Relaxed structures: amorphous La oxynitride with 21% N

A learned potential made each cell by melting and quenching, and DFT then relaxed it at 0 K.

A cell of the glass, with its volume free (La42N12O45), relaxed in r2SCAN+rVV10:
99
Lattice="12.2512 0 0 0 12.2512 0 0 0 12.2512" pbc="T T T"
O 6.012 4.576 0.02
O 8.603 9.559 0.017
N 8.78 6.353 0.236
O 11.77 9.109 0.309
La 4.455 6.353 0.424
O 5.792 8.345 0.351
O 2.443 5.053 0.475
N 2.451 8.145 0.62
O 11.785 5.992 0.846
O 9.172 3.287 0.937
O 7.453 0.6 1.5
La 10.092 7.872 1.505
La 6.939 10.399 1.456
La 9.795 0.993 1.9
La 7.611 4.928 1.903
La 1.109 9.98 1.88
La 3.604 3.365 1.964
La 1.589 6.524 2.135
O 11.572 11.738 2.443
O 5.99 3.227 2.597
O 2.301 11.884 2.677
O 3.702 5.708 2.789
La 11.368 4.493 2.927
O 1.474 3.353 3.024
O 9.538 5.987 3.133
O 8.542 9.217 3.073
O 5.659 11.122 3.298
O 11.926 8.799 3.35
N 10.867 2.373 3.453
La 6.452 1.269 3.622
La 0.742 1.107 3.715
O 2.56 8.927 3.762
O 8.765 0.04 3.949
O 6.6 6.149 3.935
La 10.468 10.543 4.199
O 0.524 5.955 4.436
La 3.544 11.094 4.369
La 4.535 7.452 4.473
La 8.438 7.361 4.639
O 4.095 2.912 4.866
La 2.235 4.437 5.112
La 7.063 10.689 5.213
La 5.882 4.282 5.323
La 0.987 8.15 5.31
N 7.421 2.429 5.43
La 9.75 1.874 5.51
O 2.154 0.288 5.565
N 11.248 12.217 5.802
N 5.806 8.891 5.85
O 5.182 0.054 5.982
O 8.944 9.383 5.994
N 3.742 6.013 6.107
O 8.748 6.526 6.807
N 1.422 2.986 6.853
O 2.624 9.028 6.929
O 11.861 9.119 6.857
La 3.534 1.874 7.043
La 0.591 0.761 7.283
La 6.768 1.335 7.493
O 10.399 3.213 7.503
La 9.792 11.048 7.542
O 6.127 3.673 7.647
La 4.485 10.458 7.622
O 7.045 11.071 7.701
La 7.101 8.275 7.785
O 8.937 0.907 7.902
La 12.221 4.463 8.091
La 8.527 4.61 8.079
La 10.434 7.798 8.215
La 3.38 6.989 8.343
La 1.111 10.086 8.545
N 3.016 12.033 8.668
N 11.455 11.819 9.097
O 1.422 5.997 9.155
O 6.979 6.194 9.193
O 10.336 5.724 9.278
N 8.921 9.255 9.331
O 3.729 2.835 9.356
N 5.572 9.241 9.471
La 10.316 1.668 9.655
O 11.844 8.791 9.778
O 6.232 1.241 9.949
La 5.673 4.273 9.869
O 2.442 8.724 9.858
O 12.111 3.362 10.141
La 7.165 11.084 10.079
O 8.516 3.388 10.205
O 4.014 5.798 10.399
La 3.984 0.828 10.614
La 2.177 3.958 10.746
La 10.495 10.352 11.011
La 7.555 7.672 11.067
La 0.876 7.482 11.167
O 9.135 0.429 11.3
La 4.108 9.475 11.352
La 10.186 4.792 11.513
O 5.491 11.324 11.773
La 7.408 2.046 11.917
O 3.208 2.339 12.178

A cell of the glass, with its volume free (La42N12O45), relaxed in r2SCAN+rVV10:
99
Lattice="12.2425 0 0 0 12.2425 0 0 0 12.2425" pbc="T T T"
N 4.928 3.245 0.127
La 0.144 10.31 0.196
La 8.703 2.768 0.267
O 1.738 2.213 0.581
O 10.355 11.284 0.599
O 0.241 8.19 0.745
La 3.649 1.196 1.102
N 6.56 9.436 1.196
O 1.995 11.348 1.177
O 11.536 4.842 1.264
N 8.709 7.153 1.353
La 8.974 9.475 1.402
La 6.552 12.076 1.49
La 6.469 7.126 1.649
La 12.01 2.627 1.653
La 3.799 9.798 1.677
La 1.165 6.35 1.97
N 9.72 2.359 2.462
La 5.188 3.882 2.559
O 6.407 1.848 2.758
La 9.862 5.557 2.76
O 4.45 11.814 2.771
O 7.3 4.954 2.949
O 8.127 11.344 2.968
La 10.16 0.042 3.135
O 3.233 5.484 3.138
O 2.304 8.451 3.1
O 3.465 2.216 3.341
O 10.006 9.614 3.512
N 11.749 6.694 3.778
La 1.887 0.227 3.857
La 12.221 9.004 3.887
O 0.599 2.348 4.018
O 6.062 7.718 4.105
La 8.081 2.802 4.285
O 12.095 11.436 4.284
La 5.106 0.907 4.738
La 2.418 3.885 4.725
La 3.769 7.413 4.652
La 7.897 9.676 4.703
O 5.61 3.546 4.938
N 9.501 4.778 5.2
La 7.241 5.916 5.275
O 9.741 0.776 5.396
N 3.187 12.095 5.622
O 6.552 11.423 5.652
La 11.271 2.784 5.817
O 8.61 7.666 5.912
La 10.989 6.435 6.024
O 0.445 4.661 6.126
O 12.051 9.005 6.239
O 3.706 5.758 6.26
La 11.104 11.341 6.537
O 3.726 8.74 6.621
O 7.713 2.653 6.66
O 3.006 3.036 6.782
O 8.957 10.375 6.756
O 0.238 0.952 7.21
La 7.94 0.436 7.273
La 5.354 3.479 7.324
La 5.039 10.592 7.28
La 2.661 0.936 7.64
O 5.236 1.014 7.623
O 6.684 5.62 7.554
La 1.635 9.221 7.788
La 1.905 4.95 7.965
O 10.601 3.19 8.107
La 8.42 8.494 8.096
La 4.609 6.929 8.163
La 8.644 4.311 8.375
O 6.132 8.754 8.503
O 3.183 10.927 8.593
O 10.039 0.072 8.706
N 2.058 7.226 8.671
O 9.605 6.596 8.81
O 7.069 11.551 9.289
La 11.677 1.705 9.376
O 6.856 3.034 9.419
N 4.139 4.77 9.359
O 0.796 3.678 9.651
O 3.15 1.295 10.106
La 5.709 1.07 10.177
O 0.872 9.821 10.276
La 9.042 11.569 10.623
O 8.642 9.274 10.738
La 5.997 4.703 10.8
La 2.845 11.278 10.827
O 8.796 4.675 10.995
La 1.903 7.607 10.976
La 5.964 9.432 11.037
La 2.73 3.549 11.099
La 11.493 4.694 11.086
La 8.903 6.962 11.218
O 6.61 6.982 11.411
N 10.877 2.573 11.57
N 3.659 8.953 11.702
O 7.722 0.814 11.809
O 1.495 5.486 11.927
N 4.923 11.703 11.87

A cell of the glass, with its volume free (La42N12O45), relaxed in r2SCAN+rVV10:
99
Lattice="12.3553 0 0 0 12.3553 0 0 0 12.3553" pbc="T T T"
O 5.743 2.688 0.304
La 8.648 3.751 0.321
O 10.088 9.194 0.319
La 4.856 9.719 0.285
La 5.593 5.541 0.362
O 2.646 8.921 0.435
La 6.761 0.565 0.54
La 11.198 7.202 0.736
La 10.78 0.469 0.925
O 4.314 12.162 0.922
O 1.017 5.962 1
O 8.78 1.626 1.365
O 12.001 2.424 1.351
La 8.227 9.633 1.503
O 10.202 5.084 1.565
O 0.418 11.936 1.774
O 7.065 4.605 2.01
N 3.251 2.832 2.083
O 0.059 8.847 2.066
N 4.094 6.541 2.224
O 7.691 7.594 2.38
O 5.566 9.847 2.531
O 9.538 11.228 2.606
La 2.155 8.259 2.749
La 1.375 1.51 2.841
La 2.356 4.975 2.783
La 5.618 3.078 3.006
O 6.212 0.821 3.081
La 10.834 3.291 3.31
La 4.394 11.721 3.255
La 8.572 5.74 3.439
La 11.701 10.695 3.493
La 5.644 7.637 3.616
O 2.268 10.386 3.617
O 11.178 1.066 3.72
La 8.497 0.67 3.86
O 0.72 3.647 3.875
O 8.617 3.104 4.327
O 1.763 6.668 4.555
O 10.314 6.547 4.78
O 2.163 0.831 4.936
O 7.011 6.245 5.087
O 4.932 3.385 5.21
O 4.402 8.68 5.379
La 12.203 5.499 5.581
N 12.142 11.227 5.731
La 2.116 10.777 5.82
O 11.194 3.384 5.86
O 4.452 11.838 5.853
La 12.326 1.283 5.991
N 8.598 0.419 6.112
O 8.16 9.533 6.262
La 3.791 1.771 6.447
La 5.909 10.087 6.502
La 2.974 7.163 6.611
La 9.106 2.569 6.705
La 6.23 4.75 6.732
La 9.152 7.464 6.711
La 9.907 11.04 7.023
O 1.391 5.549 7.403
O 1.806 9.018 7.39
O 1.699 2.149 7.722
O 4.546 5.818 7.752
N 10.795 5.661 7.852
N 11.018 1.421 8.109
O 7.505 6.657 8.174
O 10.566 8.772 8.186
O 4.636 2.945 8.298
O 7.711 3.67 8.254
La 11.904 3.726 8.487
N 5.167 9.595 8.704
La 0.007 7.201 8.941
La 2.865 4.379 9.033
O 9.059 11.167 9.258
O 3.007 7.306 9.431
La 5.58 7.304 9.377
La 2.794 9.605 9.356
La 0.855 0.751 9.681
La 9.087 5.551 9.675
La 6.865 11.23 9.795
La 9.709 1.108 10.008
La 6.255 3.089 10.03
O 0.94 5.339 10.262
La 10.459 9.67 10.43
N 7.27 1.048 10.599
O 2.296 11.553 10.599
N 10.444 3.461 10.671
O 0.567 8.897 10.653
O 10.667 7.014 10.837
O 1.581 2.527 10.899
N 11.48 11.994 11.112
O 3.927 4.608 11.163
N 7.305 4.973 11.176
O 4.979 7.587 11.612
La 2.548 6.776 11.668
La 12.339 3.999 11.982
N 6.979 10.605 12.015
La 3.557 2.095 12.306
La 0.982 10.506 12.339

A cell of the glass, with its volume free (La42N12O45), relaxed in r2SCAN+rVV10:
99
Lattice="12.1869 0 0 0 12.1869 0 0 0 12.1869" pbc="T T T"
La 1.772 5.735 0.304
N 8.646 6.398 0.388
O 10.629 9.721 0.414
O 3.352 3.528 0.641
N 7.609 0.247 0.812
O 5.655 5.744 0.758
N 11.883 6.795 0.835
N 9.573 3.481 0.913
N 2.666 8.098 0.88
La 11.717 11.824 0.911
O 4.773 10.63 1.326
La 7.107 10.228 1.435
La 5.194 0.868 1.486
O 0.764 1.618 1.467
La 9.807 7.836 1.801
La 7.678 4.826 1.885
La 4.462 7.107 2.258
La 11.18 3.094 2.556
La 1.075 8.271 2.606
N 6.208 2.724 2.912
O 2.492 5.665 2.851
O 0.58 10.656 2.87
O 10.732 0.609 2.998
La 4.104 3.729 2.991
O 8.86 9.771 3.119
N 3.604 0.648 3.334
La 8.307 0.991 3.267
O 8.653 6.198 3.376
O 6.397 11.755 3.42
O 5.708 8.718 3.517
La 3.95 10.36 3.523
La 1.339 0.623 3.698
O 5.439 5.568 3.855
O 9.333 3.02 3.977
O 11.377 8.16 4.153
La 10.748 10.545 4.352
O 11.593 4.846 4.529
O 2.499 8.617 4.493
O 0.683 2.455 4.917
La 7.224 9.991 4.882
La 7.247 4.006 4.996
La 1.628 4.823 5.043
La 5.11 1.111 5.143
La 10.008 6.405 5.156
O 8.847 11.654 5.272
O 3.487 3.308 5.46
O 5.037 10.913 5.584
La 5.747 7.09 5.801
O 7.244 1.849 5.86
La 10.728 2.888 5.991
O 7.997 8.071 6.11
La 0.906 8.271 6.273
O 1.534 11.863 6.331
O 9.128 4.554 6.508
O 11.235 9.843 6.602
N 6.165 5.074 6.83
La 1.889 1.812 7.136
N 2.258 5.92 7.199
O 11.307 6.963 7.244
La 8.45 0.406 7.305
La 3.525 10.725 7.286
O 4.137 1.004 7.377
O 4.788 8.514 7.466
O 0.239 3.443 7.609
N 10.569 1.019 7.681
La 4.19 4.255 7.675
La 9.581 8.484 7.927
O 1.749 9.345 8.169
La 12.166 11.2 8.27
La 7.908 4.802 8.537
O 8.278 10.588 8.557
La 0.265 5.452 8.66
O 8.011 7.089 9.142
La 3.298 7.413 9.057
La 6.284 9.403 9.105
O 1.105 0.996 9.244
O 4.664 11.004 9.313
O 10.125 4.318 9.493
La 5.028 1.111 9.578
La 11.311 2.236 9.564
O 4.831 5.647 9.589
O 10.929 9.507 9.604
O 3.559 2.931 9.699
N 6.789 2.853 10.131
O 1.343 6.785 10.314
O 4.714 8.455 10.56
La 9.248 10.65 10.846
O 10.417 0.593 11.144
O 0.533 3.955 11.122
La 5.026 4.136 11.227
La 6.882 7.145 11.254
La 0.209 8.675 11.31
N 7.415 9.381 11.426
O 3.955 0.637 11.608
La 2.021 2.033 11.554
La 8.48 1.92 11.699
La 10.46 5.165 11.693
La 3.526 10.199 11.666
O 1.17 10.753 11.696

A cell of the glass, with its volume free (La42N12O45), relaxed in r2SCAN+rVV10:
99
Lattice="12.3732 0 0 0 12.3732 0 0 0 12.3732" pbc="T T T"
O 0.014 0.785 0.102
O 4.747 4.685 0.414
La 4.327 9.91 0.53
O 5.175 7.675 0.633
La 3.119 6.547 0.699
O 2.056 9.814 0.713
La 5.028 0.945 1.109
La 1.809 2.886 1.276
La 0.147 11.095 1.286
O 11.27 8.968 1.696
O 10.197 3.494 1.875
La 8.951 9.918 1.943
La 8.853 1.309 2.031
N 6.985 5.703 2.145
O 2.472 4.969 2.225
O 7.425 11.679 2.281
O 10.343 11.74 2.273
La 9.164 5.716 2.495
N 4.121 11.55 2.568
O 3.687 2.175 2.66
La 5.297 4.112 2.673
O 3.385 7.768 2.76
O 6.823 2.246 2.918
La 5.861 7.559 3.085
O 0.814 1.999 3.206
N 9.053 7.992 3.505
La 2.611 9.753 3.67
O 0.784 11.259 3.723
La 11.375 3.299 3.933
La 11.549 7.894 3.892
La 2.494 0.757 4.03
La 5.992 11.652 3.982
La 2.516 5.98 4.245
O 12.091 5.712 4.301
N 4.954 5.914 4.333
N 9.8 1.501 4.406
La 10.855 11.882 4.613
O 9.336 4.598 4.784
O 1.386 8.096 4.848
O 6.243 9.434 4.772
La 7.888 2.788 5.157
La 8.376 8.51 5.608
O 6.175 0.83 5.748
O 3.381 10.76 5.698
O 9.174 10.686 5.999
O 3.213 4.45 6.151
O 10.678 7.927 6.288
O 2.377 1.383 6.357
O 11.683 3.293 6.376
La 10.667 5.453 6.6
La 5.219 5.76 6.642
O 6.349 3.716 6.81
La 4.656 2.109 6.9
La 5.018 9.427 6.862
O 11.756 12.069 6.868
La 1.485 3.512 7.171
O 6.897 7.472 7.219
La 1.402 7.675 7.152
La 1.638 11.544 7.209
La 7.668 12.063 7.304
O 8.486 1.879 7.362
N 3.735 7.593 7.6
La 10.696 1.62 7.677
O 0.412 5.606 7.861
La 10.736 9.912 7.969
N 0.68 9.584 8.162
O 9.301 4.811 8.376
N 6.059 10.833 8.498
La 7.366 3.27 8.964
N 5.333 1.945 9.075
La 8.182 6.734 9.095
O 9.303 11.69 9.068
O 2.098 3.401 9.387
O 2.192 11.979 9.437
O 9.522 8.62 9.539
O 11.351 1.775 9.831
N 6.211 5.19 9.821
La 4.636 7.459 9.799
La 4.555 12.165 9.926
La 0.869 5.436 10.214
La 7.551 10.142 10.392
La 1.447 9.67 10.496
La 1.249 1.462 10.643
La 4.207 3.695 10.628
O 6.822 8.025 10.584
O 3.052 5.967 10.744
O 3.8 9.471 10.683
O 0.386 7.547 10.986
La 10.348 12.368 11.172
O 11.853 10.501 11.335
La 10.67 8.21 11.75
O 5.672 11.569 11.847
O 0.446 3.91 11.915
N 3.353 1.739 11.958
La 10.418 3.716 11.99
O 9.08 1.775 12.068
O 9.111 10.229 12.072
N 9.395 5.983 12.216
La 6.81 6.058 12.17
